Relaxed structures from a DFT study of the aqueous equilibrium [Pd(H2O)4]²⁺ + C2H7NO ⇌ [Pd(C2H7NO)(H2O)2]²⁺ + 2 H2O; ligand, in any protonation state: ethanolamine

They can include metastable forms and fragments. Learned potentials proposed many of the starting structures.

A dissolved species (2 C, 13 H, 1 N, 4 O and 1 Pd atoms, charge +2, singlet), relaxed in B3LYP-D4 in a continuum of water:
21
pbc="F F F"
Pd -1.232 0.366 -0.061
N 0.674 1.018 -0.223
C 1.724 0.362 0.611
C 2.297 -0.902 0.008
O 1.344 -1.977 0.051
H 0.635 2.012 0.03
H 0.949 0.994 -1.213
H 1.309 0.176 1.612
H 2.553 1.079 0.715
H 2.611 -0.72 -1.034
H 3.185 -1.183 0.595
O -1.631 2.031 1.099
O -0.825 -1.31 -1.142
O -3.199 -0.3 0.163
H -3.866 0.376 -0.053
H 0.036 -1.701 -0.771
H -1.952 2.787 0.574
H 1.774 -2.797 -0.241
H -2.32 1.862 1.767
H -0.663 -1.111 -2.081
H -3.403 -1.064 -0.406

A dissolved species (2 C, 11 H, 1 N, 3 O and 1 Pd atoms, charge +2, singlet), relaxed in B3LYP-D4 in a continuum of water:
18
pbc="F F F"
Pd -0.508 -0.681 0.28
N 1.395 -0.022 0.339
C 1.616 0.895 -0.814
C 0.415 1.8 -0.936
O -0.744 0.906 -0.991
H 2.063 -0.801 0.321
H 1.533 0.47 1.231
H 1.733 0.279 -1.716
H 2.533 1.483 -0.659
H 0.439 2.393 -1.86
H 0.308 2.46 -0.063
O -0.073 -2.291 1.484
O -2.491 -1.324 0.173
H -1.575 1.404 -0.88
H -0.83 -2.901 1.565
H 0.155 -2.032 2.396
H -3.065 -0.88 0.824
H -2.904 -1.158 -0.694

A dissolved species (2 C, 13 H, 1 N, 4 O and 1 Pd atoms, charge +2, singlet), relaxed in B3LYP-D4 in a continuum of water:
21
pbc="F F F"
Pd -1.158 0.359 -0.189
N 0.696 1.122 -0.421
C 1.787 0.576 0.433
C 1.806 -0.94 0.48
O 1.789 -1.461 -0.859
H 0.623 2.133 -0.261
H 0.947 1.012 -1.41
H 1.652 0.959 1.453
H 2.738 0.963 0.035
H 2.719 -1.263 1.003
H 0.932 -1.322 1.036
O -1.544 1.853 1.18
O -0.724 -1.136 -1.513
O -3.105 -0.377 -0.009
H -3.188 -1.305 -0.291
H 0.252 -1.376 -1.418
H -2.408 2.281 1.035
H 2.053 -2.395 -0.845
H -1.568 1.516 2.094
H -0.853 -0.852 -2.436
H -3.446 -0.345 0.903

A dissolved species (2 C, 13 H, 1 N, 4 O and 1 Pd atoms, charge +2, singlet), relaxed in B3LYP-D4 in a continuum of water:
21
pbc="F F F"
Pd -0.761 0.273 -0.996
N -0.843 -0.492 0.875
C 0.223 -0.127 1.853
C 1.475 -0.971 1.755
O 2.221 -0.655 0.568
H -0.921 -1.514 0.808
H -1.744 -0.166 1.241
H 0.451 0.942 1.739
H -0.195 -0.279 2.861
H 1.214 -2.044 1.761
H 2.095 -0.759 2.64
O -2.275 1.563 -0.436
O -0.694 1.024 -2.945
O 0.709 -1.055 -1.472
H 3.07 -1.125 0.588
H -3.018 1.566 -1.067
H -1.968 2.486 -0.385
H -0.043 1.742 -3.043
H -1.542 1.403 -3.238
H 1.437 -0.957 -0.773
H 1.108 -0.855 -2.337

A dissolved species with 12 outer waters (2 C, 35 H, 1 N, 15 O and 1 Pd atoms, charge +2, singlet), relaxed in B3LYP-D4 in a continuum of water:
54
pbc="F F F"
Pd -0.143 -0.618 -0.942
N 1.809 -0.231 -1.237
C 1.926 0.606 -2.456
C 0.897 1.709 -2.361
O -0.386 1.091 -2.049
H 2.39 -1.076 -1.289
H 2.088 0.29 -0.383
H 1.737 -0.032 -3.33
H 2.941 1.026 -2.539
H 0.801 2.256 -3.31
H 1.146 2.413 -1.554
O 0.296 -2.185 0.312
O -2.197 -0.833 -0.625
H -0.906 1.706 -1.42
H -0.309 -2.998 0.275
H 0.237 -1.78 1.224
H -2.353 -0.389 0.255
H -2.726 -0.297 -1.298
O -3.653 0.503 -2.364
H -3.195 0.559 -3.217
H -3.787 1.438 -2.086
O 4.505 0.884 2.317
H 4.505 -0.106 2.306
H 4.635 1.128 3.246
O 3.006 -2.753 -0.003
H 2.035 -2.713 0.148
H 3.192 -3.672 -0.247
O -3.979 3.132 -1.46
H -4.768 3.295 -0.917
H -3.989 3.83 -2.135
O -3.48 -3.298 -0.686
H -3.1 -2.391 -0.65
H -4.215 -3.292 -0.054
O 1.964 1.084 1.33
H 1.6 1.995 1.231
H 2.863 1.154 1.731
O 0.757 3.531 0.874
H -0.113 3.295 0.48
H 0.542 4.043 1.669
O -2.128 0.55 1.646
H -2.8 0.636 2.338
H -1.323 0.161 2.073
O 4.433 -1.853 2.17
H 3.899 -2.193 1.41
H 4.028 -2.249 2.957
O -1.14 -4.347 0.17
H -1.229 -4.776 1.036
H -2.059 -4.076 -0.089
O 0.219 -0.602 2.443
H 0.446 -0.829 3.357
H 0.915 0.043 2.124
O -1.581 2.514 -0.257
H -2.436 2.853 -0.61
H -1.818 1.862 0.445

A dissolved species with 12 outer waters (2 C, 37 H, 1 N, 16 O and 1 Pd atoms, charge +2, singlet), relaxed in B3LYP-D4 in a continuum of water:
57
pbc="F F F"
Pd -0.62 -0.155 0.268
N -0.968 -0.835 2.151
C 0.083 -0.58 3.17
C 1.275 -1.511 3.065
O 1.986 -1.317 1.837
H -1.169 -1.841 2.102
H -1.84 -0.381 2.466
H 0.394 0.471 3.09
H -0.366 -0.725 4.165
H 0.94 -2.561 3.135
H 1.944 -1.306 3.915
O -1.599 1.58 0.745
O -0.246 0.531 -1.658
O 0.356 -1.928 -0.095
H 2.934 -1.611 1.945
H -2.183 1.879 -0.025
H -0.891 2.27 0.904
H 0.024 1.498 -1.673
H -1.094 0.462 -2.196
H 1.142 -1.881 0.523
H 0.678 -1.983 -1.041
O 0.818 -1.791 -2.689
H 1.654 -1.939 -3.158
H 0.694 -0.821 -2.627
O -3.175 0.994 2.995
H -2.772 1.395 2.197
H -4.083 0.779 2.734
O -2.511 0.154 -2.949
H -2.453 -0.834 -2.887
H -2.472 0.379 -3.91
O 0.513 3.07 -1.667
H -0.153 3.65 -2.067
H 0.508 3.291 -0.707
O 5.048 0.863 2.172
H 5.748 1.198 1.591
H 4.203 1.128 1.74
O 0.518 3.126 1.085
H 1.264 2.483 1.201
H 0.633 3.822 1.749
O -1.976 -2.513 -2.773
H -1.01 -2.405 -2.879
H -2.074 -2.888 -1.868
O 4.568 -1.836 2.198
H 4.869 -0.893 2.161
H 5.007 -2.278 1.455
O 2.514 1.269 1.042
H 2.233 0.361 1.319
H 2.631 1.207 0.081
O -1.997 -3.487 -0.134
H -1.11 -3.105 0.028
H -1.871 -4.447 -0.086
O -2.377 0.787 -5.622
H -1.631 1.37 -5.834
H -3.159 1.266 -5.939
O -3.238 2.15 -1.204
H -3.07 2.982 -1.672
H -3.069 1.439 -1.868
